Relaxed surfaces of CuGaO2 (R-3m)

Miller indices refer to the conventional cell with roughly a = 3.0 Å, c = 17.1 Å. A slab's termination, or an adsorbate's site, needn't be the most stable one. Unless it was free, the lattice is the bulk crystal's, which may come from another functional.

A (01-12) slab (4 Cu, 4 Ga and 8 O atoms), relaxed in r2SCAN:
16
Lattice="2.966 0 0 0 5.9672 0 0 0 22.5837" pbc="T T F"
O 0 2.746 7.098
Cu 0 4.515 7.646
Ga 1.483 1.735 7.684
O 0 0.369 8.047
O 1.483 1.983 9.601
Ga 0 0.741 10.04
Cu 1.483 3.758 10.112
O 1.483 5.539 10.582
O 0 1.236 12.001
Ga 1.483 0.067 12.543
Cu 0 3.017 12.472
O 0 4.792 12.982
O 1.483 0.439 14.536
Cu 1.483 2.259 14.938
Ga 0 5.04 14.899
O 1.483 4.029 15.486

A (01-12) slab with CO added as an adsorbate (1 C, 12 Cu, 12 Ga and 25 O atoms), relaxed in r2SCAN with the first 24 atoms held:
50
Lattice="2.966 5.9672 0 -5.9319 5.9672 0 0 0 22.5837" pbc="T T F"
O 0 2.746 5.848
O -2.966 8.713 5.848
O 0 8.713 5.848
Ga -1.483 1.735 6.434
Cu -2.966 4.515 6.396
Cu 0 4.515 6.396
Ga -4.449 7.702 6.434
Ga -1.483 7.702 6.434
Cu -2.966 10.482 6.396
O 0 0.369 6.797
O -2.966 6.336 6.797
O 0 6.336 6.797
O -1.483 1.983 8.351
O -4.449 7.95 8.351
O -1.483 7.95 8.351
Ga 0 0.741 8.79
Ga -2.966 6.708 8.79
Ga 0 6.708 8.79
Cu -1.483 3.758 8.862
Cu 1.483 3.758 8.862
Cu -1.483 9.725 8.862
O -4.449 5.539 9.332
O -1.483 5.539 9.332
O 1.483 5.539 9.332
O 0.005 1.24 10.758
O -2.967 7.196 10.755
O -0.004 7.203 10.753
Cu -2.999 3.023 11.156
Cu 0.035 3.03 11.17
Cu -2.966 8.98 11.208
Ga -4.448 6.024 11.295
Ga -1.482 6.022 11.292
Ga 1.484 6.057 11.317
O -2.968 4.774 11.713
O 0.008 4.787 11.719
O -2.967 10.753 11.722
O -4.441 6.367 13.292
O -1.494 6.372 13.28
O 1.484 6.376 13.305
Ga -2.949 4.961 13.633
Ga 0.009 5.015 13.639
Ga -2.974 10.98 13.638
Cu -4.415 8.175 13.72
Cu -1.536 8.181 13.689
O -1.458 3.975 14.193
O 1.487 3.979 14.24
O -1.49 9.949 14.217
Cu -1.087 2.052 14.454
C -0.395 1.703 16.083
O 0.095 1.615 17.107

A (01-12) slab with CO added as an adsorbate (1 C, 12 Cu, 12 Ga and 25 O atoms), relaxed in r2SCAN with the first 24 atoms held:
50
Lattice="2.966 5.9672 0 -5.9319 5.9672 0 0 0 22.5837" pbc="T T F"
O 0 2.746 5.848
O -2.966 8.713 5.848
O 0 8.713 5.848
Ga -1.483 1.735 6.434
Cu -2.966 4.515 6.396
Cu 0 4.515 6.396
Ga -4.449 7.702 6.434
Ga -1.483 7.702 6.434
Cu -2.966 10.482 6.396
O 0 0.369 6.797
O -2.966 6.336 6.797
O 0 6.336 6.797
O -1.483 1.983 8.351
O -4.449 7.95 8.351
O -1.483 7.95 8.351
Ga 0 0.741 8.79
Ga -2.966 6.708 8.79
Ga 0 6.708 8.79
Cu -1.483 3.758 8.862
Cu 1.483 3.758 8.862
Cu -1.483 9.725 8.862
O -4.449 5.539 9.332
O -1.483 5.539 9.332
O 1.483 5.539 9.332
O 0 7.201 10.75
O 0.001 1.235 10.755
O -2.968 7.202 10.753
Cu -2.963 3.012 11.219
Cu -0.005 3.016 11.213
Cu -2.963 8.981 11.219
Ga -4.448 6.03 11.297
Ga -1.483 6.03 11.292
Ga 1.482 6.031 11.295
O -2.96 4.783 11.73
O -0.004 4.783 11.734
O -2.968 10.752 11.733
O -4.442 6.389 13.28
O -1.482 6.417 13.273
O 1.476 6.403 13.266
Ga -2.971 5.039 13.648
Ga 0.003 5.067 13.652
Cu -1.484 8.225 13.69
Ga -2.964 11.006 13.653
Cu -1.425 2.243 13.841
Cu -4.511 8.198 13.861
O -1.483 9.985 14.236
O -1.482 4.065 14.256
O 1.483 4.055 14.261
C -0.003 1.889 15.486
O -0.009 2.33 16.541

A (01-12) slab (12 Cu, 12 Ga and 24 O atoms), relaxed in r2SCAN with the first 24 atoms held:
48
Lattice="2.966 5.9672 0 -5.9319 5.9672 0 0 0 22.5837" pbc="T T F"
O 0 2.746 5.848
O -2.966 8.713 5.848
O 0 8.713 5.848
Ga -1.483 1.735 6.434
Cu -2.966 4.515 6.396
Cu 0 4.515 6.396
Ga -4.449 7.702 6.434
Ga -1.483 7.702 6.434
Cu -2.966 10.482 6.396
O 0 0.369 6.797
O -2.966 6.336 6.797
O 0 6.336 6.797
O -1.483 1.983 8.351
O -4.449 7.95 8.351
O -1.483 7.95 8.351
Ga 0 0.741 8.79
Ga -2.966 6.708 8.79
Ga 0 6.708 8.79
Cu -1.483 3.758 8.862
Cu 1.483 3.758 8.862
Cu -1.483 9.725 8.862
O -4.449 5.539 9.332
O -1.483 5.539 9.332
O 1.483 5.539 9.332
O 0.001 1.234 10.752
O -2.965 7.201 10.752
O 0.001 7.201 10.753
Cu -2.963 3.013 11.23
Cu -0.001 3.013 11.228
Cu -2.965 8.981 11.227
Ga -4.448 6.031 11.294
Ga -1.482 6.032 11.294
Ga 1.484 6.031 11.294
O -2.965 4.79 11.734
O 0.001 4.79 11.734
O -2.965 10.757 11.734
O -4.448 6.406 13.287
O -1.481 6.406 13.288
O 1.485 6.405 13.287
Cu -1.481 2.261 13.683
Ga -2.965 5.041 13.65
Ga 0.002 5.04 13.651
Cu -4.447 8.227 13.686
Cu -1.482 8.228 13.687
Ga -2.964 11.007 13.651
O -1.482 4.029 14.235
O 1.485 4.029 14.237
O -1.481 9.996 14.237

A (01-12) slab (12 Cu, 12 Ga and 24 O atoms), relaxed in HSE06+D4 with the first 24 atoms held:
48
Lattice="2.966 5.9672 0 -5.9319 5.9672 0 0 0 22.5837" pbc="T T F"
O 0 2.746 5.848
O -2.966 8.713 5.848
O 0 8.713 5.848
Ga -1.483 1.735 6.434
Cu -2.966 4.515 6.396
Cu 0 4.515 6.396
Ga -4.449 7.702 6.434
Ga -1.483 7.702 6.434
Cu -2.966 10.482 6.396
O 0 0.369 6.797
O -2.966 6.336 6.797
O 0 6.336 6.797
O -1.483 1.983 8.351
O -4.449 7.95 8.351
O -1.483 7.95 8.351
Ga 0 0.741 8.79
Ga -2.966 6.708 8.79
Ga 0 6.708 8.79
Cu -1.483 3.758 8.862
Cu 1.483 3.758 8.862
Cu -1.483 9.725 8.862
O -4.449 5.539 9.332
O -1.483 5.539 9.332
O 1.483 5.539 9.332
O 0 1.22 10.745
O -2.966 7.187 10.745
O 0 7.187 10.745
Cu -2.966 2.999 11.201
Cu 0 2.999 11.201
Cu -2.966 8.966 11.201
Ga -4.449 6.018 11.274
Ga -1.483 6.018 11.274
Ga 1.483 6.018 11.274
O -2.966 4.774 11.695
O 0 4.774 11.695
O -2.966 10.741 11.695
O -4.449 6.366 13.257
O -1.483 6.366 13.257
O 1.483 6.366 13.257
Ga -2.966 5.004 13.605
Ga 0 5.004 13.605
Ga -2.966 10.972 13.605
Cu -1.483 2.211 13.699
Cu -4.449 8.178 13.699
Cu -1.483 8.178 13.699
O -1.483 3.999 14.186
O 1.483 3.999 14.186
O -1.483 9.966 14.186

A (01-12) slab with CO added as an adsorbate (1 C, 12 Cu, 12 Ga and 25 O atoms), relaxed in HSE06+D4 with the first 24 atoms held:
50
Lattice="2.966 5.9672 0 -5.9319 5.9672 0 0 0 22.5837" pbc="T T F"
O 0 2.746 5.848
O -2.966 8.713 5.848
O 0 8.713 5.848
Ga -1.483 1.735 6.434
Cu -2.966 4.515 6.396
Cu 0 4.515 6.396
Ga -4.449 7.702 6.434
Ga -1.483 7.702 6.434
Cu -2.966 10.482 6.396
O 0 0.369 6.797
O -2.966 6.336 6.797
O 0 6.336 6.797
O -1.483 1.983 8.351
O -4.449 7.95 8.351
O -1.483 7.95 8.351
Ga 0 0.741 8.79
Ga -2.966 6.708 8.79
Ga 0 6.708 8.79
Cu -1.483 3.758 8.862
Cu 1.483 3.758 8.862
Cu -1.483 9.725 8.862
O -4.449 5.539 9.332
O -1.483 5.539 9.332
O 1.483 5.539 9.332
O -0.001 1.218 10.743
O -2.967 7.193 10.744
O 0.001 7.186 10.742
Cu -2.965 2.998 11.19
Cu -0.002 2.997 11.191
Cu -2.965 8.972 11.216
Ga -4.451 6.016 11.275
Ga -1.484 6.023 11.268
Ga 1.486 6.011 11.275
O -2.963 4.771 11.688
O -0.004 4.769 11.689
O -2.966 10.746 11.725
O -4.432 6.377 13.246
O 1.466 6.374 13.246
O -1.483 6.365 13.254
Ga -2.964 5.002 13.59
Ga -0.003 5 13.59
Cu -1.498 2.215 13.689
Cu -4.439 8.187 13.686
Cu -1.479 8.18 13.69
Ga -2.966 11.014 13.655
O -1.484 3.998 14.189
O 1.475 3.999 14.189
O -1.476 9.964 14.184
C 0.002 0.026 15.93
O -0.001 0.298 17.016
